Relaxed structures from a DFT study of these cases:
- a Ga vacancy near the interface of amorphous Al2O3 on amorphous InGaZnO4
- a Ga vacancy with added H near the interface of amorphous Al2O3 on amorphous InGaZnO4

They can include metastable forms and reference structures, such as a clean host or a free molecule. Learned potentials proposed many of the starting structures, and made any amorphous part.

A periodic cell (Al52Ga19HIn20O158Zn20, charge +2, net moment 2 μB), relaxed in r2SCAN:
270
Lattice="11 0 0 0 11 0 0 0 25.6374" pbc="T T T"
O 7.574 9.51 0.224
O 0.269 9.937 0.25
Ga 8.284 3.76 0.312
In 2.568 3.957 0.5
O 5.683 7.197 0.63
Zn 6.943 0.275 0.707
Zn 3.553 0.532 0.677
Ga 5.684 5.318 1.08
O 8.957 5.328 1.098
In 10.931 6.16 1.139
In 3.566 7.529 1.101
O 1.379 7.735 1.131
In 9.404 9.11 1.055
O 5.852 3.251 1.177
O 3.829 5.397 1.326
O 3.096 2.197 1.645
O 9.066 2.661 1.611
Zn 10.962 2.908 1.635
O 3.322 9.84 1.642
O 0.408 0.991 1.755
Zn 1.447 9.648 1.856
O 0.908 4.488 2.152
O 5.798 0.299 2.363
O 9.6 7.545 2.518
O 8.772 10.622 2.474
Ga 5.732 2.13 2.564
O 6.377 5.579 2.874
Zn 8.419 5.812 2.951
Ga 10.349 0.329 3.087
O 4.293 7.72 3.102
Ga 2.798 2.007 3.43
Zn 8.785 2.894 3.491
O 0.358 9.739 3.494
In 4.237 9.902 3.545
O 1.034 6.748 3.679
O 7.095 2.125 3.827
O 4.545 2.708 3.894
Ga 1.306 4.909 3.926
Ga 10.689 7.98 3.946
Zn 4.961 4.721 3.96
In 7.361 10.946 4.135
O 2.858 0.387 4.263
O 1.598 3.029 4.332
O 9.306 4.541 4.284
Zn 2.852 7.138 4.267
In 6.004 7.353 4.326
O 10.059 1.469 4.504
O 3.171 5.207 4.538
O 6.009 9.42 4.496
O 7.888 6.902 5.044
O 2.939 8.844 5.132
Zn 1.523 10.127 5.058
Ga 5.696 2.441 5.47
Zn 10.984 3.015 5.567
O 6.123 4.255 5.567
O 8.704 10.094 5.551
O 10.595 8.126 5.736
O 0.772 4.914 5.838
O 6.58 0.935 5.944
In 8.248 5.007 5.998
In 2.683 3.963 6.243
O 5.014 6.853 6.152
In 9.781 0.549 6.521
O 4.103 2.33 6.566
In 8.643 8.239 6.603
Zn 0.296 6.562 6.699
O 0.826 10.694 6.798
Zn 2.679 0.895 6.943
O 9.632 2.659 7.021
In 3.75 8.24 6.983
O 1.394 2.476 7.077
Zn 5.598 5.385 7.333
O 4.17 10.385 7.265
O 9.416 6.302 7.412
O 1.72 7.663 7.569
In 6.363 10.777 7.598
O 3.808 4.5 7.937
O 7.369 4.507 7.858
O 7.027 8.809 7.868
Ga 0.858 9.225 7.983
O 8.383 0.437 8.152
In 7.992 2.585 8.507
Ga 4.321 2.651 8.492
O 5.997 1.845 8.642
O 10.118 9.028 8.627
In 0.161 3.027 8.695
O 3.216 1.155 9.024
Zn 8.604 5.514 9.056
O 4.192 8.423 9.074
Ga 3.899 10.339 9.139
O 5.483 6.068 9.262
O 10.863 1.123 9.509
O 1.957 9.757 9.455
In 6.206 7.987 9.642
O 9.399 3.781 9.663
Ga 3.89 5.266 9.687
Zn 1.563 0.566 10.046
O 1.589 3.795 9.984
O 5.574 10.415 10.026
In 9.271 10.956 9.987
O 8.104 7.113 10.146
Ga 9.788 7.954 10.088
O 4.333 3.471 10.255
Zn 2.725 8.114 10.36
Zn 6.043 1.316 10.555
O 7.989 1.529 10.6
O 2.648 6.268 10.585
O 10.509 6.549 10.962
Ga 2.812 2.949 11.181
O 9.71 9.421 11.286
In 1.03 5.221 11.536
O 2.165 1.317 11.685
In 9.182 2.785 11.726
O 5.897 5.514 11.805
O 3.373 9.172 11.934
Zn 8.782 6.291 12.025
O 5.936 8.336 12.038
H 5.042 7.966 12.127
Zn 5.052 10.265 12.182
O 5.165 1.204 12.251
O 10.98 3.493 12.33
O 8.256 4.549 12.443
O 4.93 5.925 12.419
O 2.717 4.153 12.555
O 10.114 0.93 12.777
Ga 0.908 1.329 13.015
Ga 9.872 9.141 13.111
O 8.485 7.83 13.256
Ga 2.209 9.325 13.276
O 0.612 8.332 13.364
O 0.397 5.627 13.591
Ga 5.98 1.968 13.662
O 7.819 2.179 13.724
Ga 6.811 8.403 13.792
Zn 3.995 4.276 13.873
O 5.867 3.797 13.972
O 6.352 10.167 14.022
O 1.594 10.869 13.989
Al 0.064 3.979 14.109
Al 7.771 4.052 14.057
O 0.995 2.493 14.382
Al 0.61 7.009 14.575
O 9.596 9.965 14.705
In 9.346 1.079 14.814
O 9.44 3.736 14.897
O 3.171 9.117 14.922
O 7.523 5.606 14.998
O 5.775 7.621 15.228
O 4.174 5.774 15.304
O 5.36 1.424 15.367
O 2.061 6.784 15.498
Al 3.747 7.543 15.537
Al 6.241 10.901 15.63
O 3.189 3.472 15.712
O 10.289 7.25 15.684
Al 2.1 10.442 15.694
Al 5.892 5.719 15.783
O 0.744 4.297 16.027
Al 8.705 6.5 16.047
Al 1.421 2.519 16.101
Al 2.439 5.095 16.078
O 7.851 0.331 16.226
Al 9.926 8.988 16.186
O 2.361 1.049 16.311
O 8.239 8.249 16.343
Al 4.673 2.747 16.409
O 0.616 9.643 16.353
O 10.586 1.885 16.532
Al 9.784 3.548 16.713
O 5.795 4.121 16.713
O 5.559 9.73 16.759
Al 6.593 8.235 16.944
O 8.938 5.145 17.189
O 8.08 2.809 17.285
O 3.954 7.688 17.349
O 6.665 6.405 17.358
Al 7.289 4.342 17.637
O 2.824 10.159 17.602
Al 7.904 1.142 17.797
O 2.526 5.273 17.829
O 4.346 2.002 17.945
Al 4.285 9.336 17.912
O 1.6 2.636 18.034
Al 1.07 9.606 18.068
Al 2.693 1.103 18.152
Al 2.76 6.892 18.436
O 10.203 9.12 18.44
O 10.352 3.534 18.502
O 6.488 0.514 18.648
Al 10.916 1.797 18.613
O 1.41 7.977 18.582
O 9.355 0.807 18.743
Al 1.171 4.334 18.657
O 6.758 8.518 18.715
O 0.954 0.233 18.785
O 0.134 5.778 18.855
Al 9.476 5.075 19.22
Al 7.219 6.796 19.162
O 7.487 4.777 19.335
O 8.963 6.871 19.309
Al 10.716 7.459 19.261
Al 5.157 1.528 19.491
Al 9.495 10.291 19.631
O 4.578 9.348 19.672
Al 6.406 9.974 19.837
O 3.392 0.885 19.865
O 3.486 6.743 20.012
O 0.484 1.931 20.407
O 1.885 4.276 20.352
O 5.968 6.404 20.362
O 6.027 2.818 20.456
O 8.027 10.178 20.517
Al 1 0.216 20.702
Al 6.168 4.637 20.812
Al 4.877 7.766 20.82
O 2.091 9.781 20.827
O 5.601 0.368 20.897
O 9.789 4.742 20.939
O 0.135 7.498 20.985
O 10.487 10.352 21.039
Al 3.781 10.482 20.977
Al 2.961 5.479 21.119
Al 1.295 3.013 21.479
O 6.237 8.797 21.473
O 4.395 4.567 21.644
Al 6.627 1.68 21.837
Al 0.068 5.813 21.829
Al 1.679 8.205 21.785
O 3.624 8.306 22.029
O 1.833 6.31 22.187
Al 7.619 9.642 22.161
O 8.289 2.363 22.252
O 7.206 4.875 22.308
Al 8.894 4.221 22.4
O 1.007 0.5 22.507
O 2.694 2.474 22.492
O 0.43 3.99 22.636
O 3.88 10.97 22.768
Al 4.15 3.369 22.928
Al 10.625 10.265 22.858
O 7.011 0.127 23.022
O 9.091 9.1 22.989
O 5.62 2.405 23.133
O 9.788 5.967 23.087
Al 2.468 0.875 23.312
O 0.788 8.893 23.274
O 5.038 6.483 23.528
Al 6.582 5.787 23.71
Al 4.152 7.947 23.659
Al 9.28 7.484 23.77
Al 5.365 10.867 23.757
Al 8.717 1.743 23.879
O 10.017 0.554 24.176
O 9.321 3.564 24.213
O 7.581 7.195 24.198
Al 0.107 3.947 24.337
O 5.37 9.158 24.257
O 4.057 3.488 24.689
O 2.836 8.078 24.786
O 2.145 0.539 24.966
Al 5.717 2.671 25.03
Al 1.049 8.423 25.019
O 6.679 4.628 25.09
O 5.203 0.837 25.247
O 7.507 1.978 25.182
O 1 5.171 25.202
O 10.271 7.688 25.227
Al 6.561 8.25 25.212
O 0.596 2.593 25.352
Al 0.445 0.761 25.514

A periodic cell (Al52Ga19HIn20O158Zn20, charge +2, net moment 2 μB), relaxed in r2SCAN:
270
Lattice="11 0 0 0 11 0 0 0 25.6374" pbc="T T T"
O 7.587 9.488 0.228
Ga 8.299 3.749 0.318
O 0.279 9.921 0.257
In 2.58 3.944 0.495
Zn 6.961 0.255 0.71
Zn 3.561 0.521 0.675
O 5.706 7.183 0.654
Ga 5.697 5.298 1.089
O 8.971 5.322 1.103
In 3.578 7.507 1.094
O 1.392 7.717 1.14
In 9.412 9.086 1.069
O 5.868 3.227 1.189
In 10.945 6.148 1.151
O 3.842 5.38 1.326
O 3.102 2.189 1.639
O 9.074 2.656 1.623
Zn 10.973 2.899 1.642
O 3.327 9.816 1.62
O 0.408 0.979 1.758
Zn 1.452 9.625 1.863
O 0.918 4.48 2.166
O 5.806 0.271 2.369
O 8.764 10.604 2.479
Ga 5.755 2.105 2.577
O 9.613 7.538 2.555
O 6.392 5.552 2.888
Zn 8.448 5.795 2.959
Ga 10.341 0.316 3.082
O 4.291 7.697 3.104
Ga 2.816 2.008 3.425
Zn 8.786 2.874 3.505
O 0.354 9.726 3.499
In 4.257 9.88 3.509
O 1.02 6.734 3.723
O 7.108 2.077 3.851
O 4.562 2.682 3.901
Ga 1.313 4.89 3.942
Zn 4.978 4.688 3.992
Ga 10.687 7.981 4.003
O 2.889 0.367 4.213
In 7.351 10.902 4.157
O 1.61 3.01 4.341
O 9.317 4.522 4.289
Zn 2.851 7.12 4.266
In 6.033 7.314 4.295
O 10.057 1.454 4.502
O 5.993 9.376 4.511
O 3.18 5.19 4.55
Zn 1.555 10.167 5.014
O 7.911 6.892 5.057
O 2.921 8.826 5.141
Ga 5.703 2.396 5.492
O 8.708 10.043 5.546
Zn 0.006 2.981 5.572
O 6.138 4.208 5.577
O 10.627 8.137 5.812
O 0.788 4.891 5.859
O 6.552 0.867 5.971
In 8.242 4.98 5.997
O 5.047 6.802 6.133
In 2.704 3.971 6.276
In 9.723 0.548 6.503
O 4.085 2.314 6.566
Zn 0.266 6.513 6.715
In 8.611 8.219 6.667
O 0.792 10.73 6.725
In 3.902 8.302 6.91
Zn 2.666 0.886 6.969
O 9.614 2.657 7.005
O 1.399 2.474 7.091
O 4.124 10.402 7.276
Zn 5.624 5.402 7.396
O 9.409 6.268 7.414
O 1.713 7.635 7.636
In 6.338 10.755 7.685
Ga 0.761 9.228 7.819
O 7.364 4.5 7.861
O 6.968 8.754 7.92
O 3.853 4.487 7.979
O 8.368 0.426 8.159
Ga 4.31 2.624 8.485
In 7.985 2.58 8.512
O 5.996 1.867 8.617
O 10.068 9.004 8.566
In 0.135 3.012 8.684
O 4.168 8.373 9.035
O 3.197 1.127 9.057
Zn 8.57 5.507 9.066
Ga 3.84 10.268 9.166
O 1.881 9.712 9.345
O 5.567 6.037 9.375
O 10.808 1.109 9.487
Zn 2.383 7.755 9.573
O 9.392 3.773 9.659
Ga 4.011 5.2 9.774
In 6.176 7.997 9.828
O 5.581 10.442 9.894
Zn 1.5 0.526 9.967
O 1.575 3.702 9.989
In 9.221 10.952 10.013
O 8.145 7.096 10.145
Ga 9.809 7.944 10.057
O 4.365 3.385 10.279
Zn 5.991 1.342 10.53
O 2.645 6.185 10.499
O 7.954 1.533 10.604
O 10.575 6.551 10.917
Ga 2.811 2.885 11.161
O 9.754 9.409 11.262
In 1.044 5.176 11.509
O 2.123 1.25 11.664
In 9.159 2.796 11.721
O 3.296 9.902 11.911
H 3.013 10.861 11.865
Zn 8.787 6.288 11.971
O 6.053 8.443 11.951
Zn 5.321 10.213 12.221
O 5.195 1.172 12.253
O 10.972 3.481 12.327
O 8.217 4.563 12.396
O 2.77 4.132 12.497
O 4.531 6.432 12.474
O 10.082 0.946 12.758
O 3.633 7.111 12.912
Ga 0.864 1.338 13.019
Ga 9.889 9.091 13.084
O 8.551 7.765 13.273
O 0.67 8.316 13.317
Ga 2.2 9.37 13.293
Ga 5.991 1.992 13.643
O 0.475 5.613 13.562
O 7.827 2.204 13.735
Ga 6.813 8.357 13.657
O 5.867 3.831 13.897
Zn 3.996 4.249 13.866
Al 7.774 4.08 14.026
O 6.445 10.143 14.039
O 1.522 10.883 14.027
Al 0.083 3.987 14.104
O 1.05 2.522 14.354
Al 0.659 6.997 14.543
O 9.626 9.95 14.662
In 9.335 1.059 14.803
O 9.456 3.781 14.873
O 3.171 9.134 14.895
O 7.529 5.607 14.987
O 5.788 7.615 15.196
O 4.183 5.754 15.313
O 5.392 1.427 15.352
O 2.085 6.793 15.503
Al 3.777 7.544 15.501
O 10.319 7.241 15.626
Al 6.273 10.894 15.619
O 3.208 3.463 15.706
Al 2.09 10.445 15.713
Al 5.902 5.724 15.773
O 0.766 4.302 16.018
Al 8.74 6.49 16.003
Al 1.435 2.523 16.088
Al 2.469 5.098 16.074
Al 9.94 8.971 16.13
O 7.881 0.318 16.232
O 2.373 1.053 16.312
Al 4.692 2.737 16.404
O 8.279 8.226 16.355
O 0.609 9.636 16.368
O 10.596 1.892 16.488
Al 9.795 3.552 16.693
O 5.82 4.108 16.683
O 5.574 9.729 16.744
Al 6.614 8.229 16.913
O 8.954 5.152 17.172
O 8.1 2.81 17.269
O 3.966 7.691 17.324
O 6.66 6.399 17.352
Al 7.307 4.348 17.616
O 2.828 10.151 17.59
Al 7.927 1.146 17.794
O 2.54 5.269 17.827
O 4.361 1.998 17.94
Al 4.299 9.334 17.895
O 1.606 2.635 18.029
Al 1.068 9.596 18.084
Al 2.703 1.102 18.151
Al 2.781 6.892 18.419
O 10.363 3.531 18.488
O 10.232 9.115 18.492
O 6.508 0.517 18.643
Al 10.934 1.8 18.623
O 1.429 7.968 18.586
O 9.377 0.81 18.743
Al 1.183 4.336 18.652
O 6.769 8.518 18.696
O 0.973 0.234 18.789
O 0.143 5.774 18.861
Al 7.23 6.797 19.145
Al 9.485 5.071 19.219
O 7.5 4.766 19.321
O 8.972 6.863 19.318
Al 10.726 7.456 19.273
Al 5.174 1.526 19.487
Al 9.51 10.295 19.642
O 4.588 9.346 19.66
Al 6.421 9.969 19.823
O 3.406 0.885 19.861
O 3.507 6.736 19.997
O 1.901 4.269 20.348
O 0.5 1.93 20.412
O 5.988 6.4 20.357
O 6.042 2.812 20.458
O 8.037 10.178 20.517
Al 1.014 0.214 20.709
Al 6.188 4.633 20.804
Al 4.89 7.762 20.803
O 2.106 9.777 20.834
O 5.612 0.361 20.89
O 9.803 4.73 20.939
O 0.146 7.492 20.996
Al 3.798 10.484 20.97
Al 2.979 5.475 21.108
O 10.496 10.362 21.054
Al 1.315 3.011 21.48
O 6.247 8.791 21.464
O 4.412 4.566 21.644
Al 6.638 1.67 21.838
Al 0.082 5.803 21.829
Al 1.693 8.196 21.788
O 3.64 8.283 22.027
O 1.851 6.299 22.182
Al 7.63 9.631 22.156
O 8.303 2.351 22.256
O 7.22 4.865 22.309
Al 8.907 4.21 22.4
O 1.023 0.496 22.515
O 2.714 2.469 22.494
O 0.447 3.982 22.64
O 3.896 10.959 22.768
Al 4.17 3.367 22.928
Al 10.638 10.259 22.865
O 7.019 0.112 23.021
O 9.1 9.089 22.991
O 5.637 2.399 23.137
O 9.803 5.956 23.091
Al 2.486 0.869 23.314
O 0.8 8.885 23.28
O 5.049 6.46 23.562
Al 6.597 5.767 23.717
Al 4.161 7.925 23.658
Al 9.292 7.473 23.773
Al 5.378 10.846 23.76
Al 8.73 1.733 23.883
O 10.03 0.543 24.183
O 9.333 3.554 24.218
O 7.595 7.177 24.202
Al 0.118 3.939 24.341
O 5.379 9.137 24.261
O 4.074 3.474 24.692
O 2.843 8.056 24.784
O 2.155 0.53 24.968
Al 5.732 2.652 25.035
Al 1.058 8.409 25.023
O 6.695 4.611 25.102
O 7.523 1.961 25.188
O 1.011 5.16 25.211
O 10.28 7.674 25.235
Al 6.571 8.229 25.215
O 5.218 0.818 25.25
O 0.605 2.583 25.358
Al 0.455 0.749 25.517

A periodic cell (Al52Ga19HIn20O158Zn20, charge +2, net moment 2 μB), relaxed in r2SCAN:
270
Lattice="11 0 0 0 11 0 0 0 25.6374" pbc="T T T"
O 7.568 9.504 0.218
O 0.262 9.931 0.246
Ga 8.277 3.749 0.31
In 2.559 3.945 0.508
O 5.678 7.194 0.633
Zn 6.942 0.269 0.711
Zn 3.548 0.526 0.682
In 9.396 9.101 1.05
Ga 5.676 5.312 1.072
O 8.959 5.317 1.087
In 10.931 6.152 1.141
In 3.559 7.523 1.097
O 1.373 7.73 1.13
O 5.847 3.242 1.181
O 3.823 5.39 1.323
O 9.052 2.651 1.614
Zn 10.948 2.899 1.634
O 3.086 2.184 1.659
O 3.309 9.846 1.661
O 0.396 0.983 1.753
Zn 1.435 9.641 1.854
O 0.905 4.471 2.151
O 5.798 0.29 2.368
O 9.589 7.536 2.512
O 8.758 10.615 2.466
Ga 5.734 2.119 2.567
O 6.375 5.57 2.864
Zn 8.417 5.8 2.934
Ga 10.335 0.317 3.081
O 4.281 7.71 3.093
Ga 2.799 1.991 3.445
Zn 8.786 2.878 3.498
O 0.342 9.727 3.489
In 4.21 9.887 3.569
O 1.015 6.727 3.67
O 7.094 2.111 3.843
O 4.548 2.69 3.898
Ga 1.288 4.89 3.929
Ga 10.675 7.965 3.944
Zn 4.961 4.702 3.951
In 7.343 10.925 4.133
Zn 2.843 7.112 4.248
O 2.846 0.385 4.316
O 1.595 3.016 4.341
O 9.331 4.536 4.256
In 6.008 7.339 4.294
O 10.059 1.459 4.5
O 3.167 5.186 4.523
O 5.993 9.401 4.492
O 7.888 6.888 5.033
O 2.905 8.81 5.124
Zn 1.491 10.091 5.066
Ga 5.72 2.428 5.47
O 6.144 4.247 5.541
O 8.696 10.068 5.527
Zn 0.016 2.983 5.585
O 10.595 8.121 5.735
O 0.782 4.908 5.849
O 6.566 0.899 5.959
In 8.295 4.999 5.978
O 4.994 6.841 6.104
In 2.7 3.975 6.246
In 9.77 0.524 6.495
O 4.115 2.341 6.555
In 8.632 8.222 6.603
Zn 0.304 6.564 6.702
O 0.809 10.69 6.798
Zn 2.7 0.883 6.873
O 9.666 2.64 7.026
In 3.746 8.219 6.975
O 1.432 2.48 7.1
O 4.113 10.366 7.206
Zn 5.667 5.409 7.257
O 9.43 6.296 7.404
O 1.715 7.652 7.602
In 6.385 10.744 7.628
O 7.405 4.484 7.817
O 3.867 4.514 7.924
O 7.055 8.773 7.897
Ga 0.871 9.233 7.998
O 8.418 0.438 8.143
Ga 4.342 2.632 8.47
In 8.018 2.58 8.511
O 6.026 1.896 8.638
O 10.131 9.052 8.643
In 0.166 3.004 8.697
O 3.234 1.166 9.021
Zn 8.577 5.514 9.036
O 4.186 8.402 9.069
Ga 3.886 10.337 9.07
O 5.637 6.13 9.182
O 1.965 9.773 9.459
O 10.91 1.149 9.614
Ga 4.138 5.256 9.628
O 9.418 3.79 9.679
In 6.23 8.082 9.782
O 5.636 10.44 9.774
O 1.561 3.892 9.986
In 9.309 10.949 9.975
Zn 1.631 0.574 10.11
Ga 9.78 7.974 10.089
O 4.359 3.482 10.25
O 8.144 7.081 10.156
Zn 2.837 8.187 10.447
Zn 6.051 1.246 10.526
O 7.996 1.501 10.582
O 2.922 6.256 10.708
O 10.556 6.623 10.99
Ga 2.808 3.06 11.166
O 9.69 9.422 11.303
In 0.813 5.137 11.53
H 3.102 5.817 11.591
O 2.175 1.452 11.719
In 9.132 2.742 11.759
O 5.829 5.625 11.797
O 6.068 8.524 11.904
O 3.281 9.324 11.925
Zn 8.708 6.309 12.008
O 5.18 1.114 12.216
Zn 5.077 10.165 12.252
O 10.934 3.447 12.379
O 8.239 4.546 12.435
O 2.793 4.41 12.453
O 5.169 6.161 12.662
O 10.107 0.938 12.807
Ga 0.892 1.367 13.033
Ga 9.84 9.106 13.122
O 8.493 7.776 13.309
Ga 2.163 9.364 13.301
O 0.598 8.333 13.367
Ga 5.96 1.916 13.629
O 0.36 5.615 13.592
Ga 6.757 8.41 13.637
O 7.801 2.168 13.711
O 5.828 3.754 13.902
Zn 3.973 4.276 13.907
Al 7.729 4.041 14.047
O 1.554 10.906 14.018
O 6.356 10.168 14.057
Al 0.036 3.983 14.167
O 1.067 2.557 14.371
Al 0.601 7.006 14.564
O 9.584 9.95 14.71
In 9.317 1.053 14.823
O 9.408 3.727 14.906
O 3.15 9.141 14.926
O 7.495 5.588 14.995
O 5.766 7.637 15.216
O 4.163 5.782 15.311
O 5.351 1.424 15.361
O 2.061 6.792 15.469
Al 3.753 7.565 15.522
Al 6.231 10.9 15.644
O 3.19 3.487 15.707
O 10.291 7.241 15.682
Al 2.084 10.458 15.713
Al 5.878 5.754 15.788
O 0.734 4.316 16.03
Al 8.698 6.499 16.016
Al 1.411 2.533 16.11
Al 2.437 5.114 16.079
O 7.842 0.335 16.243
Al 9.919 8.976 16.188
O 2.355 1.066 16.322
Al 4.672 2.747 16.403
O 8.25 8.232 16.378
O 0.601 9.65 16.367
O 10.58 1.895 16.51
Al 9.744 3.539 16.724
O 5.789 4.126 16.685
O 5.545 9.737 16.772
Al 6.588 8.244 16.925
O 8.918 5.152 17.181
O 8.058 2.815 17.296
O 3.932 7.697 17.342
O 6.635 6.41 17.363
Al 7.269 4.36 17.627
O 2.811 10.169 17.61
Al 7.892 1.149 17.81
O 2.509 5.284 17.829
O 4.34 2.015 17.946
Al 4.272 9.338 17.916
O 1.586 2.648 18.038
Al 1.057 9.611 18.082
Al 2.686 1.113 18.159
Al 2.75 6.901 18.436
O 10.334 3.535 18.501
O 10.198 9.124 18.461
Al 10.909 1.805 18.629
O 1.399 7.98 18.589
O 6.476 0.52 18.654
O 9.35 0.816 18.747
Al 1.155 4.346 18.657
O 6.742 8.525 18.71
O 0.945 0.243 18.794
O 0.114 5.782 18.857
Al 9.456 5.081 19.223
Al 7.204 6.808 19.157
O 7.471 4.78 19.33
O 8.947 6.875 19.323
Al 10.7 7.463 19.268
Al 5.148 1.535 19.494
Al 9.486 10.298 19.637
O 4.564 9.352 19.675
Al 6.395 9.976 19.835
O 3.384 0.895 19.868
O 3.478 6.746 20.011
O 0.476 1.937 20.417
O 1.875 4.282 20.351
O 5.959 6.409 20.364
O 6.018 2.822 20.459
O 8.016 10.184 20.518
Al 0.991 0.221 20.711
Al 6.161 4.642 20.81
Al 4.867 7.77 20.818
O 2.082 9.786 20.831
O 5.589 0.371 20.9
O 9.78 4.739 20.94
O 0.125 7.498 20.99
O 10.476 10.361 21.047
Al 3.773 10.49 20.979
Al 2.954 5.483 21.119
Al 1.292 3.02 21.481
O 6.227 8.8 21.473
O 4.386 4.57 21.647
Al 6.617 1.681 21.838
Al 0.059 5.811 21.83
Al 1.671 8.205 21.786
O 3.614 8.303 22.031
O 1.826 6.311 22.188
Al 7.611 9.642 22.161
O 8.28 2.361 22.251
O 7.198 4.874 22.308
Al 8.885 4.218 22.401
O 1 0.5 22.516
O 2.688 2.476 22.495
O 0.426 3.994 22.638
O 3.873 10.97 22.772
Al 4.143 3.372 22.932
Al 10.616 10.264 22.863
O 7.005 0.127 23.024
O 9.082 9.097 22.99
O 5.612 2.405 23.137
O 9.779 5.963 23.088
Al 2.462 0.877 23.317
O 0.78 8.892 23.276
O 5.029 6.478 23.539
Al 6.574 5.782 23.711
Al 4.144 7.943 23.659
Al 9.271 7.48 23.769
Al 5.359 10.863 23.759
Al 8.707 1.737 23.876
O 10.007 0.549 24.179
O 9.315 3.558 24.211
O 7.574 7.19 24.198
Al 0.1 3.945 24.339
O 5.362 9.154 24.256
O 4.048 3.479 24.695
O 2.83 8.08 24.788
O 2.14 0.537 24.972
Al 5.709 2.663 25.033
Al 1.041 8.418 25.018
O 6.67 4.623 25.091
O 7.5 1.974 25.181
O 0.997 5.166 25.205
O 10.265 7.682 25.226
Al 6.553 8.245 25.209
O 5.198 0.83 25.251
O 0.588 2.588 25.352
Al 0.439 0.756 25.513
